Relaxed structures: amorphous SiO2/HfO2 with an oxide layer of 75% Ta and 25% W

Each slab has the added oxide between SiO2 below and HfO2 above. Learned potentials melted, quenched and relaxed it. DFT then relaxed only its middle, for up to 12 steps.

A slab (Hf24O117Si24Ta6W2), relaxed in r2SCAN:
173
Lattice="10.5 0 0 0 10.5 0 0 0 30" pbc="T T F"
O 3.967 4.629 5.155
O 3.258 1.998 5.39
O 1.226 3.705 5.446
O 4.621 7.228 5.488
Si 2.859 3.557 5.75
O 6.643 5.344 5.818
Si 5.016 5.669 5.902
O 9.648 1.973 6.218
O 9.304 4.615 6.198
O 6.356 9.007 6.152
O 3.869 9.921 6.207
O 8.404 7.239 6.256
Si 10.417 3.417 6.428
Si 4.815 8.59 6.422
O 8.76 9.915 6.379
Si 3.644 0.997 6.637
Si 8.084 5.656 6.582
Si 7.81 8.662 6.784
Si 8.967 0.831 7.167
O 5.014 1.647 7.225
O 2.965 3.715 7.361
O 4.716 5.544 7.479
O 7.546 1.38 7.725
O 2.458 1.23 7.779
O 0.539 3.223 7.947
O 4.599 8.04 7.951
O 2.336 6.853 8.135
O 8.011 5.58 8.211
Si 2.073 2.758 8.313
Si 6.07 1.26 8.372
Si 3.93 6.607 8.377
O 7.625 8.585 8.417
O 9.85 0.458 8.461
O 5.637 10.237 8.741
O 10.43 6.488 8.935
O 0.984 8.976 9.027
Si 1.233 7.391 9.226
Si 6.304 8.921 9.239
O 5.997 2.308 9.544
Si 9.043 5.795 9.524
Si 10.47 10.104 9.693
O 2.622 2.955 9.757
O 4.185 6.402 9.954
O 9.246 4.483 10.45
O 8.394 6.864 10.539
O 9.258 9.358 10.521
O 0.725 0.656 10.629
O 1.827 7.205 10.713
O 6.593 8.642 10.743
Si 5.98 2.393 11.171
Si 3.106 6.342 11.242
Si 8.214 8.31 11.194
Si 3.042 3.326 11.274
O 4.641 3.254 11.489
O 2.581 4.847 11.463
O 5.845 0.843 11.605
O 7.361 3.077 11.622
Si 8.861 3.673 11.863
O 9.945 2.463 12.023
Si 0.772 1.497 12.062
O 2.171 2.314 12.124
O 3.741 6.882 12.578
O 3.794 10.038 12.74
O 8.19 8.354 12.767
Si 5.188 0.34 13.037
O 0.964 0.389 13.198
O 8.798 4.669 13.161
O 6.276 9.874 13.739
O 4.963 1.686 13.85
O 6.065 7.246 13.94
Si 7.089 8.502 13.987
Ta 2.346 9.749 14.015
O 0.988 3.709 14.107
O 1.056 8.435 14.207
Ta 4.334 6.611 14.434
O 7.313 3.225 14.681
Si 8.295 4.492 14.741
O 4.813 4.764 14.767
O 10.34 6.391 14.925
O 2.491 5.78 14.99
O 3.629 8.357 14.994
Hf 5.49 2.897 15.344
W 0.834 4.904 15.318
O 7.898 8.533 15.356
O 2.635 0.186 15.513
O 9.511 4.062 15.808
O 7.639 5.622 15.755
Ta 0.187 8.11 15.995
O 10.339 9.946 16.144
O 3.566 3.025 16.244
O 8.096 0.853 16.393
O 5.16 1.07 16.473
O 4.56 6.593 16.462
Hf 3.473 4.881 16.857
O 1.79 7.931 16.895
O 5.609 8.895 16.936
O 1.468 4.636 17.022
O 1.108 1.757 17.068
Hf 3.055 1.307 17.163
O 9.443 7.452 17.242
Hf 7.459 7.655 17.184
Ta 6.638 0.143 17.273
Ta 9.954 0.968 17.264
O 6.127 3.585 17.258
Ta 3.714 8.31 17.289
Hf 8.043 4.452 17.548
O 9.104 2.618 18.081
O 3.406 9.985 18.176
O 7.59 9.302 18.337
O 7.148 6.138 18.446
O 6.604 1.196 18.818
O 3.898 4.575 18.757
O 9.658 4.984 18.845
O 3.698 7.287 18.794
O 10.146 0.155 18.851
O 3.746 1.873 18.982
Hf 5.423 3.069 19.313
O 7.377 3.804 19.455
W 9.463 3.151 19.937
O 0.416 7.964 19.896
O 0.669 2.99 20.115
Hf 3.825 0.316 20.353
Hf 3.853 5.887 20.38
Hf 10.485 6.127 20.377
O 5.361 9.597 20.404
Hf 7.08 0.043 20.559
Hf 7.134 5.604 20.553
Hf 0.091 9.714 20.601
O 1.91 0.099 20.693
O 8.705 1.731 20.845
O 5.33 4.428 20.758
O 1.95 6.189 20.854
O 5.502 6.892 20.941
O 5.379 1.685 20.96
O 8.709 6.879 20.979
O 8.683 9.576 21
O 9.025 4.391 21.181
O 0.11 0.475 22.601
O 3.615 0.475 22.605
O 7.112 0.477 22.604
O 0.113 5.725 22.601
O 3.614 5.726 22.604
O 7.108 5.726 22.606
O 0.114 3.001 22.796
O 3.616 3.002 22.797
O 7.109 3.003 22.798
O 0.112 8.252 22.796
O 3.615 8.252 22.797
O 7.111 8.254 22.796
Hf 1.865 1.887 23.084
Hf 5.362 1.885 23.088
Hf 8.861 1.887 23.085
Hf 1.863 7.138 23.083
Hf 5.363 7.135 23.087
Hf 8.862 7.138 23.085
Hf 0.114 4.472 24.184
Hf 3.615 4.472 24.188
Hf 7.112 4.471 24.189
Hf 0.114 9.725 24.185
Hf 3.615 9.721 24.188
Hf 7.113 9.723 24.188
O 1.859 0.518 24.558
O 5.366 0.516 24.564
O 8.865 0.517 24.56
O 1.866 3.324 24.611
O 5.361 3.322 24.619
O 8.862 3.322 24.611
O 1.86 5.766 24.554
O 5.363 5.765 24.562
O 8.864 5.763 24.555
O 1.865 8.576 24.609
O 5.364 8.573 24.615
O 8.862 8.574 24.611

A slab (Hf24O117Si24Ta6W2), relaxed in r2SCAN:
173
Lattice="10.5 0 0 0 10.5 0 0 0 30" pbc="T T F"
O 2.502 4.258 5.064
O 5.231 5.897 5.286
O 10.445 3.09 5.482
Si 3.899 4.96 5.713
O 7.493 2.953 5.908
O 7.966 6.501 5.943
O 4.702 3.563 6.041
Si 1.437 3.488 6.077
Si 9.06 3.06 6.423
Si 6.396 6.218 6.43
O 0.376 6.528 6.456
O 2.119 2.193 6.741
O 3.147 6.063 6.686
Si 6.14 3.351 6.79
Si 9.309 6.097 6.826
O 9.16 4.525 7.067
O 5.918 7.503 7.286
O 1.319 4.409 7.437
O 6.425 4.864 7.367
Si 1.668 5.991 7.376
O 9.197 1.808 7.456
O 5.834 2.175 7.86
O 5.696 10.062 8.024
O 3.481 0.656 8.106
Si 2.323 1.757 8.294
O 9.209 6.753 8.274
Si 6.169 8.598 8.445
Si 5.029 0.92 8.524
O 7.749 8.847 8.637
O 0.892 1.212 8.815
Si 9.854 1.72 8.939
O 1.892 6.64 8.856
O 2.579 2.923 9.379
Si 8.837 7.881 9.388
O 10.297 3.173 9.669
O 5.334 8.004 9.682
O 8.834 0.942 9.891
O 5.249 0.994 10.098
O 9.698 9.053 10.195
Si 1.295 3.377 10.322
Si 1.842 6.465 10.506
O 8.511 6.825 10.606
O 1.646 4.878 10.769
O 5.471 5.607 10.942
Si 4.914 7.136 10.967
Si 8.964 10.29 11.032
O 3.271 7.056 11.058
O 0.558 7.107 11.302
O 4.615 3.207 11.365
Si 4.898 1.615 11.509
O 7.51 9.705 11.497
O 1.339 2.464 11.672
Si 9.521 6.856 11.896
O 3.519 0.912 12.004
Si 5.328 4.476 12.073
O 5.769 7.804 12.17
O 9.689 0.473 12.316
O 6.115 1.387 12.522
Si 7.117 8.593 12.63
Si 2.325 1.738 12.707
O 6.682 3.939 12.785
O 9.674 5.513 12.815
O 8.622 7.845 12.878
O 4.373 5.04 13.271
O 1.467 0.631 13.542
Si 6.637 2.504 13.598
O 2.965 2.807 13.723
O 1.259 8.394 13.843
O 8.162 2.137 13.974
O 1.911 5.215 13.953
O 6.724 9.041 14.114
Ta 9.744 1.128 14.182
Si 3.249 4.329 14.167
Ta 0.126 4.834 14.301
O 0.149 2.998 14.351
O 8.909 10.084 14.649
O 5.59 2.536 14.805
W 1.874 9.68 14.798
O 3.66 9.705 15.089
O 7.377 6.81 15.5
Ta 7.969 8.66 15.574
O 0.556 0.219 15.67
O 3.587 4.225 15.761
O 10.463 5.675 15.898
O 9.5 1.868 16.324
O 9.633 8.178 16.375
O 2.534 1.681 16.469
Hf 4.501 2.287 16.48
O 8.176 4.47 16.491
O 1.898 8.596 16.488
O 5.754 5.017 16.722
Si 7.193 5.781 16.734
O 4.385 7.196 16.748
O 7.175 9.619 16.915
O 4.859 0.405 17.167
O 6.67 1.971 17.204
Hf 0.651 7.277 17.2
Hf 3.912 9.144 17.184
Ta 0.812 1.575 17.325
W 3.987 5.531 17.29
O 2.213 5.853 17.263
Ta 8.341 2.916 17.595
O 7.325 6.712 18.059
O 0.414 0.046 18.216
O 4.236 3.218 18.221
Ta 6.559 0.306 18.34
O 10.201 2.983 18.328
O 5.38 8.92 18.739
O 2.926 9.665 18.797
O 1.897 2.096 19.017
O 7.679 4.067 18.957
O 4.222 5.681 19.044
O 8.039 1.449 19.117
O 0.707 8.014 19.09
O 7.744 9.657 19.523
O 0.591 5.197 19.6
O 5.362 0.862 19.821
Hf 7.108 7.731 19.793
Hf 3.937 2.433 20.092
Hf 1.261 10.263 20.06
Hf 0.643 3.335 20.171
O 8.75 6.557 20.422
Hf 4.213 9.668 20.455
O 10.385 1.258 20.552
Hf 0.586 6.817 20.637
Hf 7.685 4.83 20.701
O 6.114 6.259 20.749
O 2.97 0.789 20.815
Hf 8.637 0.439 20.851
O 2.642 3.716 21.046
O 2.488 6.371 21.033
O 5.556 3.722 21.05
Hf 4.214 5.578 21.079
O 9.746 9.288 21.124
O 9.344 3.699 21.186
O 5.913 8.839 21.209
O 2.402 8.899 21.174
O 0.732 2.116 22.78
O 4.23 2.116 22.781
O 7.732 2.119 22.779
O 0.733 7.366 22.782
O 4.231 7.366 22.783
O 7.735 7.367 22.782
O 0.738 4.644 22.977
O 4.237 4.643 22.976
O 7.737 4.645 22.974
O 0.736 9.892 22.976
O 4.236 9.892 22.977
O 7.736 9.893 22.974
Hf 2.486 3.528 23.266
Hf 5.987 3.529 23.264
Hf 9.487 3.53 23.264
Hf 2.485 8.778 23.268
Hf 5.986 8.78 23.265
Hf 9.486 8.78 23.267
Hf 0.736 0.865 24.364
Hf 4.237 0.865 24.365
Hf 7.737 0.866 24.363
Hf 0.738 6.114 24.367
Hf 4.238 6.113 24.367
Hf 7.738 6.114 24.366
O 2.483 2.158 24.739
O 5.984 2.159 24.735
O 9.483 2.159 24.736
O 2.483 7.408 24.742
O 5.984 7.409 24.738
O 9.486 7.409 24.74
O 2.489 4.966 24.791
O 5.989 4.968 24.79
O 9.488 4.968 24.79
O 2.487 10.217 24.791
O 5.988 10.218 24.789
O 9.486 10.218 24.79

A slab (Hf24O117Si24Ta6W2), relaxed in r2SCAN:
173
Lattice="10.5 0 0 0 10.5 0 0 0 30" pbc="T T F"
O 4.016 4.548 5.293
O 1.372 5.433 5.412
O 9.2 5.596 5.365
O 5.059 8.904 5.374
O 6.581 5.103 5.499
O 3.246 7.139 5.473
O 7.426 7.683 5.538
O 7.062 10.428 5.611
O 5.934 2.507 5.657
O 8.515 2.015 5.76
O 2.529 9.743 5.751
O 0.161 3.307 5.933
Si 2.9 5.617 5.88
Si 7.759 6.128 5.947
Si 5.436 4.038 5.964
Si 3.629 8.592 6.044
Si 6.535 8.962 6.04
O 0.315 0.647 6.063
Si 0.003 4.905 6.086
Si 7.073 1.446 6.191
Si 9.963 1.967 6.463
Si 1.467 10.311 6.836
O 2.956 5.472 7.506
O 5.168 4.098 7.58
O 7.894 6.068 7.558
O 0.84 8.974 7.554
O 10.377 5.223 7.685
O 3.792 8.636 7.68
O 6.391 8.9 7.679
O 7.075 1.338 7.809
O 2.117 0.875 7.91
O 5.305 6.587 8.039
O 9.82 1.981 8.083
Si 4.356 5.309 8.304
O 4.625 1.343 8.388
Si 5.158 8.145 8.421
Si 9.157 5.873 8.538
Si 10.474 8.697 8.889
Si 6.089 1.768 9.036
O 9.636 7.341 8.988
O 9.46 9.961 8.987
Si 3.176 1.179 9.105
Si 9.803 0.998 9.348
O 6.551 3.248 9.567
O 8.591 4.994 9.807
O 2.755 2.561 9.86
O 4.069 5.214 9.881
O 5.029 8.383 9.987
O 1.038 8.665 10.082
O 3.379 10.491 10.212
O 0.629 0.975 10.295
O 8.671 1.616 10.271
O 6.051 0.946 10.441
Si 7.404 4.188 10.596
Si 4.171 9.308 11.001
O 6.294 5.189 11.272
Si 2.701 3.048 11.424
Si 4.696 4.979 11.368
Si 1.412 8.51 11.624
O 4.242 3.468 11.785
O 1.819 4.371 11.811
O 3.028 8.472 11.761
Si 0.831 0.913 11.919
Si 8.617 1.852 11.865
O 7.986 3.346 11.884
Si 6.155 0.581 12.01
O 0.928 7.047 12.128
O 5.26 9.741 12.121
O 2.17 1.753 12.266
O 7.727 0.609 12.407
O 0.878 9.855 12.397
O 3.938 5.951 12.463
O 10.061 1.697 12.567
Ta 2.147 5.864 13.076
O 5.541 1.532 13.168
O 2.037 4.621 14.515
O 1.877 7.228 14.491
O 3.581 2.07 14.901
Ta 5.324 0.993 14.973
O 6.889 10.346 15.129
O 7.454 4.628 15.38
O 4.775 4.691 15.43
O 9.688 6.591 15.403
O 4.247 9.944 15.396
Ta 3.299 3.698 15.659
O 9.855 9.387 15.666
Ta 0.605 7.876 15.765
O 6.012 2.231 16.11
O 10.153 4.081 16.347
W 8.815 5.179 16.375
O 1.933 9.345 16.449
Ta 8.286 10.169 16.397
O 8.418 1.395 17.082
Hf 6.003 4.058 17.093
W 3.636 9.391 17.078
O 4.461 7.83 17.228
O 3.935 3.242 17.386
O 7.968 6.624 17.447
O 0.916 7.128 17.362
O 7.911 4.108 17.845
O 7.715 9.151 17.752
O 4.54 0.255 17.862
O 5.483 5.389 18.611
Hf 8.232 2.229 18.981
O 6.098 2.813 18.952
O 2.857 8.727 18.965
O 2.44 0.841 19.138
Ta 8.143 7.464 19.125
O 9.844 0.886 19.195
Hf 4.129 2.063 19.206
O 9.904 3.379 19.226
O 2.667 6.132 19.174
O 9.747 6.171 19.193
O 9.786 8.605 19.191
O 2.492 3.328 19.33
Hf 4.418 7.122 19.352
O 6.247 8.09 19.442
Hf 0.96 7.255 19.458
Hf 0.913 2.038 19.751
O 7.628 0.549 20.221
O 7.66 5.931 20.389
O 4.583 0.514 20.542
Hf 6.117 4.521 20.474
Hf 2.707 9.949 20.649
Hf 9.649 10.009 20.65
Hf 2.677 4.76 20.704
Hf 9.615 4.758 20.656
Hf 6.181 9.732 20.693
O 0.925 5.841 20.95
O 4.528 5.808 20.924
O 4.429 3.251 20.994
O 7.917 3.379 20.975
O 1.04 8.585 21.047
O 0.929 0.585 21.15
O 4.333 8.524 21.095
O 8.048 8.628 21.109
O 0.88 3.379 21.244
O 2.684 4.472 22.762
O 6.186 4.473 22.761
O 9.684 4.472 22.76
O 2.683 9.724 22.773
O 6.186 9.723 22.771
O 9.682 9.724 22.776
O 2.684 1.943 22.961
O 6.181 1.944 22.962
O 9.682 1.945 22.962
O 2.684 7.198 22.966
O 6.183 7.197 22.965
O 9.684 7.197 22.966
Hf 0.934 3.058 23.243
Hf 4.433 3.057 23.245
Hf 7.932 3.059 23.243
Hf 0.934 8.312 23.258
Hf 4.434 8.31 23.256
Hf 7.933 8.311 23.257
Hf 2.683 5.719 24.348
Hf 6.183 5.72 24.348
Hf 9.683 5.718 24.348
Hf 2.683 0.474 24.356
Hf 6.183 0.472 24.355
Hf 9.682 0.476 24.357
O 0.933 4.424 24.718
O 4.434 4.423 24.718
O 7.936 4.425 24.718
O 0.934 9.678 24.733
O 4.437 9.676 24.73
O 7.931 9.677 24.732
O 0.933 1.62 24.773
O 4.431 1.618 24.776
O 7.931 1.62 24.774
O 0.933 6.864 24.777
O 4.432 6.864 24.778
O 7.931 6.864 24.776

A slab (Hf24O117Si24Ta6W2), relaxed in r2SCAN:
173
Lattice="10.5 0 0 0 10.5 0 0 0 30" pbc="T T F"
O 6.726 3.791 5.106
O 4.233 2.712 5.176
O 1.91 1.123 5.565
O 9.252 4.657 5.602
Si 5.255 3.833 5.791
O 4.84 5.424 5.77
O 0.233 6.815 5.919
O 0.331 9.541 5.941
Si 3.357 1.663 6.092
Si 7.985 3.82 6.134
O 4.16 0.255 6.32
O 8.543 8.26 6.395
O 8.288 2.269 6.452
Si 10.364 5.351 6.558
Si 10.164 8.204 6.554
Si 1.011 0.326 6.667
O 1.026 4.237 6.7
O 6.202 9.382 6.794
O 4.175 7.852 6.926
Si 4.406 6.244 7.136
Si 4.647 9.438 7.173
O 10.489 1.35 7.372
O 2.946 2.609 7.373
O 5.408 3.419 7.388
Si 7.622 9.087 7.448
O 7.623 4.59 7.524
O 3.037 5.492 7.526
Si 8.918 1.454 7.691
Si 2.288 4.052 7.701
O 8.337 10.475 7.784
O 1.908 10.267 7.891
O 9.9 5.67 8.09
O 10.433 8.205 8.168
O 5.475 5.844 8.344
Si 6.268 4.406 8.377
O 4.267 9.809 8.714
O 7.386 8.302 8.833
O 8.599 2.178 9.088
Si 10.288 6.881 9.096
Si 2.798 10.233 9.245
O 1.954 3.933 9.253
O 1.204 6.529 9.735
O 6.618 3.71 9.813
O 2.741 1.101 10.159
Si 7.607 2.49 10.344
Si 1.548 5.071 10.305
O 9.237 7.262 10.276
O 2.507 9.059 10.333
Si 7.747 7.915 10.364
O 6.664 1.23 10.795
O 0.168 4.466 10.895
O 6.86 6.796 11.14
O 2.828 5.346 11.212
O 7.52 9.292 11.192
O 0.528 1.773 11.389
O 4.849 9.69 11.544
Si 2.086 1.353 11.64
O 8.646 2.913 11.559
Si 6.372 10.347 11.659
Si 10.245 3.172 11.77
Si 3.299 9.172 11.759
Si 3.373 6.074 12.546
O 3.156 7.715 12.479
O 2.448 10.443 12.482
O 2.664 2.572 12.591
O 4.94 5.753 12.597
Si 6.45 6.343 12.649
O 6.586 0.205 13.207
O 0.374 3.642 13.216
O 7.421 5.215 13.304
Si 1.948 3.661 13.644
O 6.396 7.645 13.65
O 2.578 5.162 13.667
O 0.624 1.021 14.256
O 6.271 2.737 14.285
O 4.139 0.827 14.446
Ta 6.089 0.915 14.9
O 8.96 3.1 14.887
Ta 7.346 4.16 14.978
Ta 2.42 0.872 15.057
O 2.18 2.973 15.117
O 3.89 7.369 15.142
Ta 9.665 1.401 15.433
O 6.085 5.74 15.427
W 5.57 7.464 15.383
O 5.89 9.415 15.532
O 7.85 0.87 15.602
O 2.086 9.708 15.861
O 9.89 9.963 15.987
O 0.848 7.214 16.206
O 8.509 5.293 16.502
O 6.614 3.602 16.625
O 0.834 4.445 16.826
O 5.523 0.9 16.863
O 2.697 1.452 16.897
O 0.128 1.935 16.902
Ta 0.602 8.952 16.885
Hf 10.183 6.016 17.244
O 5.847 7.761 17.246
W 1.769 2.995 17.35
Ta 5.659 9.683 17.597
O 3.27 3.963 17.73
O 9.458 7.957 17.693
Hf 7.422 4.461 18.169
O 9.024 3.408 18.703
O 1 9.388 18.724
O 4.129 9.546 18.667
O 1.319 2.713 19.127
O 6.069 3.136 19.057
O 5.769 5.695 19.124
O 6.823 9.796 19.075
O 0.441 6.344 19.209
O 8.257 6.096 19.279
Hf 4.348 4.309 19.38
Hf 9.346 7.733 19.667
O 9.347 9.753 20.217
O 4.018 2.551 20.39
Hf 9.345 2.969 20.544
O 2.722 4.771 20.518
Hf 4.072 9.455 20.628
O 2.52 8.146 20.744
Hf 0.889 9.799 20.687
Hf 6.804 6.081 20.828
O 2.606 0.441 20.859
O 7.929 1.463 20.859
Hf 6.158 2.545 20.908
Hf 1.547 6.31 20.861
Hf 7.459 9.929 20.943
Hf 2.118 2.497 20.962
O 7.78 4.161 20.988
O 7.823 7.871 21.042
O 5.487 0.559 21.315
O 0.236 1.265 21.281
O 5.284 8 21.338
O 0.23 4.28 21.36
O 5.348 4.503 21.396
O 0.112 7.852 21.361
O 1.402 2.675 22.996
O 6.652 2.678 22.996
O 1.399 6.165 22.998
O 6.651 6.168 22.998
O 1.398 9.666 22.994
O 6.647 9.671 22.992
O 4.124 2.668 23.196
O 9.373 2.669 23.19
O 4.122 6.165 23.197
O 9.372 6.168 23.194
O 4.119 9.664 23.19
O 9.371 9.669 23.184
Hf 5.233 0.915 23.478
Hf 10.485 0.919 23.476
Hf 5.239 4.417 23.484
Hf 10.488 4.418 23.48
Hf 5.234 7.915 23.48
Hf 10.485 7.918 23.477
Hf 2.65 2.665 24.583
Hf 7.9 2.667 24.58
Hf 2.648 6.163 24.585
Hf 7.9 6.168 24.583
Hf 2.647 9.662 24.581
Hf 7.899 9.668 24.576
O 1.351 0.919 24.95
O 6.603 0.921 24.949
O 3.792 0.91 25.003
O 9.044 0.915 25.001
O 1.355 4.418 24.958
O 3.797 4.413 25.01
O 6.606 4.421 24.959
O 9.047 4.416 25.003
O 1.351 7.915 24.953
O 3.793 7.915 25.008
O 6.603 7.922 24.951
O 9.044 7.921 25.002

A slab (Hf24O117Si24Ta6W2), relaxed in r2SCAN:
173
Lattice="10.5 0 0 0 10.5 0 0 0 31" pbc="T T F"
O 2.177 1.953 5.453
O 4.917 3.121 5.715
O 10.025 1.533 5.871
O 7.594 2.522 5.967
O 1.139 9.95 5.973
O 7.888 10.375 6.1
Si 1.027 1.058 6.231
Si 3.613 2.255 6.226
O 4.228 0.771 6.4
Si 8.544 1.323 6.516
O 7.317 7.693 6.497
Si 6.32 3.353 6.552
O 6.665 4.953 6.559
O 0.892 7.412 6.712
O 9.104 5.886 6.833
O 3.289 8.769 6.851
Si 1.653 8.799 7.02
O 0.946 4.78 7.054
Si 7.544 6.204 7.14
Si 7.343 9.203 7.1
Si 0.102 6.146 7.361
Si 4.272 9.977 7.37
O 3.107 3.1 7.526
O 5.803 9.532 7.492
O 1.308 1.248 7.837
O 6.145 2.661 8.03
Si 2.081 4.221 8.061
O 8.712 1.345 8.16
O 3.034 5.487 8.417
O 8.376 9.32 8.38
O 1.35 9.315 8.562
O 7.179 6.339 8.719
O 3.615 0.023 8.755
Si 2.012 0.276 8.948
O 10.498 6.438 8.941
Si 8.544 0.18 9.284
O 5.214 4.51 9.432
O 1.582 3.736 9.516
Si 5.795 3.027 9.582
Si 4.101 5.647 9.597
O 4.867 7.067 9.657
O 9.234 4.37 9.847
Si 6.448 6.964 10.048
O 9.873 10.396 10.147
O 1.615 0.99 10.319
Si 10.066 5.692 10.31
O 4.64 2.171 10.362
O 7.171 2.897 10.421
O 7.408 0.265 10.457
O 6.865 8.33 10.818
Si 8.621 3.346 10.951
Si 2.021 4.343 10.971
O 3.264 5.392 10.952
Si 0.191 0.898 11.108
O 9.724 2.202 11.223
O 6.626 5.809 11.172
O 9.103 6.58 11.27
O 0.73 5.23 11.355
Si 7.215 9.679 11.679
Si 3.836 2.096 11.777
O 2.521 3.095 11.861
Si 7.943 5.781 12.097
O 3.284 0.618 12.177
O 8.389 4.229 12.32
O 0.573 0.322 12.559
O 5.98 10.188 12.643
O 8.46 9.501 12.731
O 4.826 2.604 12.965
O 1.999 8.286 13.099
O 4.911 6.931 13.344
O 7.575 6.533 13.446
O 2.41 5.582 13.604
Ta 2.233 10.333 13.597
O 0.412 3.28 13.862
W 3.159 7.181 13.929
O 3.943 9.267 14.09
Si 5.48 9.815 14.157
O 9.017 1.278 14.349
Si 6.305 7.056 14.257
Ta 9.39 9.986 14.419
O 6.457 8.622 14.642
O 2.861 1.13 14.755
O 0.71 9.865 14.818
Hf 4.554 2.363 14.86
Ta 1.559 4.22 14.882
O 5.532 0.514 15.276
O 9.122 7.602 15.265
O 3.31 3.747 15.437
Hf 9.463 2.932 15.472
O 0.38 5.498 15.55
O 6.054 6.208 15.548
O 8.404 4.631 15.74
O 3.047 7.184 15.67
O 6.004 3.202 15.951
O 8.803 9.945 16.206
O 0.885 2.99 16.352
W 9.363 6.331 16.433
Ta 6.363 4.801 16.871
O 8.893 2.026 17.037
O 4.478 9.023 17.024
Hf 5.177 0.202 17.524
O 4.698 5.325 17.479
O 7.83 6.245 17.54
O 0.029 7.094 17.558
Hf 4.033 7.215 17.767
Ta 9.025 0.304 17.924
O 3.662 1.474 17.989
Hf 1.867 2.467 18.148
O 9.844 4.659 18.092
O 7.097 0.599 18.183
O 0.407 0.969 18.332
O 6.898 4.054 18.562
O 1.94 4.349 18.669
O 2.396 7.323 18.938
O 9.106 9.153 18.935
Hf 0.874 5.943 19.109
O 5.4 7.498 19.054
Ta 8.465 4.838 19.309
O 5.237 10.244 19.504
O 8.956 0.987 19.939
O 9.379 6.435 19.899
O 2.128 10.034 19.897
O 1.981 2.076 20.239
Hf 6.986 0.79 20.343
Hf 0.415 0.536 20.426
Hf 3.704 0.741 20.447
O 9.045 3.55 20.442
O 5.443 2.08 20.647
Hf 8.871 8.212 20.761
Hf 5.506 8.146 20.898
Hf 2.25 8.213 20.94
O 1.02 6.441 21.056
O 7.222 6.799 21.15
O 7.22 9.424 21.063
O 3.853 6.852 21.215
O 0.166 9.141 21.186
O 3.924 9.421 21.451
O 3.814 4.12 22.067
O 7.269 4.16 22.126
O 0.274 1.543 22.218
O 7.431 1.608 22.246
O 0.345 4.109 22.19
O 3.614 1.581 22.297
Hf 2.082 3.189 22.532
Hf 5.559 3.171 22.485
Hf 9.05 3.227 22.527
O 2.061 7.603 22.901
O 5.563 7.602 22.895
O 9.075 7.599 22.899
Hf 0.333 6.065 23.099
Hf 3.833 6.069 23.098
Hf 7.338 6.066 23.097
O 2.082 5.08 23.596
O 5.583 5.082 23.594
O 9.082 5.076 23.605
O 2.066 10.173 23.577
O 5.572 10.175 23.566
O 9.066 10.169 23.58
Hf 0.312 0.772 24.125
Hf 3.813 0.774 24.114
Hf 7.314 0.774 24.126
O 2.072 2.11 24.28
O 5.57 2.11 24.282
O 9.073 2.106 24.298
Hf 2.069 8.505 24.706
Hf 5.57 8.51 24.701
Hf 9.072 8.502 24.707
O 0.323 7.251 24.844
O 3.822 7.255 24.838
O 7.323 7.257 24.835
O 0.318 9.692 25.426
O 3.825 9.696 25.418
O 7.312 9.695 25.426
